Relaxed structures from a DFT study of interstitial Si in SiGe (F-43m); an ordered alloy

They can include metastable forms, forms that only their symmetry keeps from distorting, and reference structures, such as a clean host or a free molecule. Many lattices were held, and may come from another functional. Learned potentials proposed many of the starting structures, and made any amorphous part.

A supercell with the defect (108 Ge and 109 Si atoms, charge +2), relaxed in r2SCAN:
217
Lattice="-0.0001 0 -16.6403 16.6402 0 0.0001 0 -16.6402 0" pbc="T T T"
Ge 13.855 -13.861 -16.637
Ge 16.634 -11.082 -16.637
Ge 8.324 -8.321 -16.638
Ge 5.552 -5.558 -16.636
Ge 2.774 -2.852 -16.639
Ge 8.331 -2.779 -16.636
Si 12.474 -15.252 -15.253
Si 9.71 -12.475 -15.251
Si 15.236 -12.464 -15.263
Si 1.385 -9.701 -15.253
Si 6.938 -9.704 -15.251
Si 12.477 -9.704 -15.254
Si 4.16 -6.939 -15.253
Si 9.711 -6.938 -15.253
Si 15.248 -6.937 -15.251
Si 6.953 -4.18 -15.262
Si 12.476 -4.164 -15.251
Si 9.712 -1.387 -15.253
Si 1.343 -15.211 -15.209
Si 6.96 -15.229 -15.23
Si 4.183 -12.452 -15.23
Si 1.362 -4.187 -15.229
Si 4.21 -1.436 -15.204
Si 15.225 -1.411 -15.23
Ge 13.856 -16.637 -13.862
Ge 5.555 -13.859 -13.859
Ge 11.093 -13.864 -13.864
Ge 2.77 -11.083 -13.862
Ge 8.323 -11.091 -13.865
Ge 13.86 -11.087 -13.862
Ge 5.55 -8.322 -13.864
Ge 11.095 -8.321 -13.863
Ge 16.637 -8.32 -13.864
Ge 2.777 -5.558 -13.861
Ge 8.329 -5.556 -13.861
Ge 13.864 -5.55 -13.865
Ge 11.094 -2.776 -13.864
Ge 16.632 -2.782 -13.858
Ge 8.331 -0.004 -13.862
Ge 16.585 -13.813 -13.81
Ge 5.605 -2.833 -13.808
Ge 2.774 -0.002 -13.788
Si 9.71 -15.25 -12.476
Si 15.235 -15.261 -12.463
Si 4.184 -15.229 -12.453
Si 1.394 -12.462 -12.463
Si 6.941 -12.472 -12.472
Si 12.477 -12.478 -12.479
Si 4.163 -9.703 -12.476
Si 9.708 -9.705 -12.478
Si 15.251 -9.704 -12.479
Si 1.383 -6.937 -12.476
Si 6.935 -6.936 -12.478
Si 12.479 -6.934 -12.478
Si 4.151 -4.18 -12.46
Si 9.709 -4.162 -12.478
Si 15.245 -4.168 -12.472
Si 1.362 -1.411 -12.453
Si 6.953 -1.378 -12.461
Si 12.476 -1.39 -12.476
Ge 16.635 -16.637 -11.082
Ge 2.77 -13.862 -11.083
Ge 8.323 -13.866 -11.09
Ge 13.859 -13.862 -11.086
Ge 5.549 -11.091 -11.09
Ge 11.093 -11.091 -11.09
Ge 16.635 -11.086 -11.086
Ge 2.775 -8.32 -11.09
Ge 8.323 -8.321 -11.091
Ge 13.865 -8.32 -11.09
Ge 5.553 -5.556 -11.084
Ge -0.001 -5.55 -11.09
Ge 11.095 -5.549 -11.091
Ge 2.777 -2.779 -11.082
Ge 8.329 -2.779 -11.085
Ge 13.864 -2.775 -11.09
Ge 5.552 -0.004 -11.082
Ge 11.093 -0.002 -11.09
Si 1.386 -15.252 -9.703
Si 6.938 -15.25 -9.704
Si 12.476 -15.252 -9.704
Si 4.163 -12.475 -9.704
Si 9.708 -12.478 -9.706
Si 15.25 -12.477 -9.705
Si 1.385 -9.703 -9.704
Si 6.935 -9.705 -9.706
Si 12.479 -9.705 -9.706
Si 4.16 -6.937 -9.703
Si 9.707 -6.934 -9.706
Si 15.251 -6.934 -9.706
Si 1.383 -4.165 -9.703
Si 6.935 -4.162 -9.704
Si 12.479 -4.162 -9.706
Si 4.161 -1.387 -9.701
Si 9.711 -1.387 -9.703
Si 15.248 -1.389 -9.703
Ge 5.55 -13.864 -8.321
Ge 11.094 -13.863 -8.32
Ge 16.637 -13.864 -8.321
Ge 2.774 -11.089 -8.32
Ge 8.323 -11.091 -8.321
Ge 13.864 -11.091 -8.319
Ge 5.55 -8.321 -8.319
Ge 11.094 -8.321 -8.32
Ge 16.637 -8.32 -8.32
Ge 2.775 -5.55 -8.319
Ge 8.323 -5.549 -8.319
Ge 13.865 -5.55 -8.32
Ge 5.55 -2.776 -8.319
Ge 11.095 -2.777 -8.319
Ge 16.637 -2.776 -8.32
Ge 2.774 0 -8.32
Ge 8.324 -0.002 -8.32
Ge 13.863 -0.001 -8.32
Si 4.16 -15.252 -6.939
Si 9.709 -15.252 -6.938
Si 15.247 -15.249 -6.939
Si 1.382 -12.474 -6.939
Si 6.935 -12.478 -6.936
Si 12.478 -12.477 -6.936
Si 4.16 -9.704 -6.937
Si 9.707 -9.705 -6.935
Si 15.251 -9.704 -6.936
Si 1.385 -6.936 -6.938
Si 6.935 -6.934 -6.935
Si 12.479 -6.934 -6.935
Si 4.163 -4.164 -6.937
Si 9.708 -4.162 -6.935
Si 15.251 -4.161 -6.936
Si 1.385 -1.387 -6.939
Si 6.938 -1.389 -6.937
Si 12.477 -1.386 -6.937
Ge 5.552 -16.637 -5.558
Ge 2.776 -13.861 -5.558
Ge 8.328 -13.862 -5.555
Ge 13.863 -13.865 -5.55
Ge -0.001 -11.09 -5.55
Ge 5.551 -11.087 -5.553
Ge 2.775 -8.32 -5.551
Ge 16.635 -5.554 -5.555
Ge 2.77 -2.778 -5.557
Ge 13.86 -2.778 -5.554
Ge 11.093 -0.001 -5.551
Ge 16.635 -0.003 -5.558
Ge 11.094 -11.091 -5.549
Ge 8.323 -8.32 -5.549
Ge 13.864 -8.321 -5.549
Ge 5.549 -5.55 -5.549
Ge 11.093 -5.55 -5.549
Ge 8.323 -2.775 -5.549
Si 6.951 -15.261 -4.179
Si 1.36 -15.227 -4.188
Si 12.475 -15.249 -4.166
Si 4.15 -12.463 -4.177
Si 9.708 -12.477 -4.163
Si 15.243 -12.47 -4.17
Si 1.383 -9.702 -4.166
Si 6.935 -9.704 -4.163
Si 12.478 -9.705 -4.163
Si 4.163 -6.937 -4.165
Si 9.708 -6.934 -4.162
Si 15.251 -6.935 -4.163
Si 1.395 -4.178 -4.179
Si 6.942 -4.168 -4.169
Si 12.478 -4.161 -4.163
Si 4.184 -1.41 -4.188
Si 9.71 -1.389 -4.166
Si 15.236 -1.377 -4.177
Ge 2.772 0.001 -2.852
Ge 8.331 -16.638 -2.778
Ge 11.093 -13.864 -2.776
Ge 16.63 -13.857 -2.782
Ge 5.604 -13.813 -2.829
Ge 2.776 -11.082 -2.779
Ge 8.327 -11.086 -2.779
Ge 13.863 -11.09 -2.775
Ge 5.55 -8.32 -2.776
Ge 11.093 -8.32 -2.777
Ge 16.637 -8.32 -2.776
Ge 2.771 -5.558 -2.778
Ge 13.859 -5.555 -2.779
Ge 8.323 -5.55 -2.774
Ge 5.555 -2.782 -2.782
Ge 11.093 -2.776 -2.776
Ge 16.585 -2.832 -2.829
Ge 13.855 -0.003 -2.779
Si 9.711 -15.253 -1.388
Si 4.204 -15.21 -1.43
Si 15.225 -15.227 -1.413
Si 1.36 -12.452 -1.412
Si 6.95 -12.463 -1.38
Si 12.475 -12.474 -1.391
Si 4.16 -9.701 -1.388
Si 9.709 -9.703 -1.388
Si 15.247 -9.702 -1.391
Si 1.386 -6.938 -1.388
Si 6.938 -6.937 -1.39
Si 12.476 -6.936 -1.388
Si 4.184 -4.187 -1.411
Si 9.71 -4.164 -1.39
Si 15.235 -4.178 -1.379
Si 1.342 -1.432 -1.431
Si 6.96 -1.411 -1.411
Si 12.474 -1.387 -1.388
Ge 8.331 -13.862 -0.003
Ge 2.772 -13.788 -0.001
Ge 5.552 -11.083 -0.003
Ge 11.093 -11.09 0.001
Ge 2.774 -8.321 0.001
Ge 13.863 -8.32 0.001
Ge 11.094 -5.551 0.002
Ge 16.635 -5.558 -0.003
Ge 13.856 -2.778 -0.003
Si 2.772 -0.001 -0.002
Ge 5.625 -0.001 0.001
Ge 11.093 0 0
Ge 16.561 0.001 -0.001
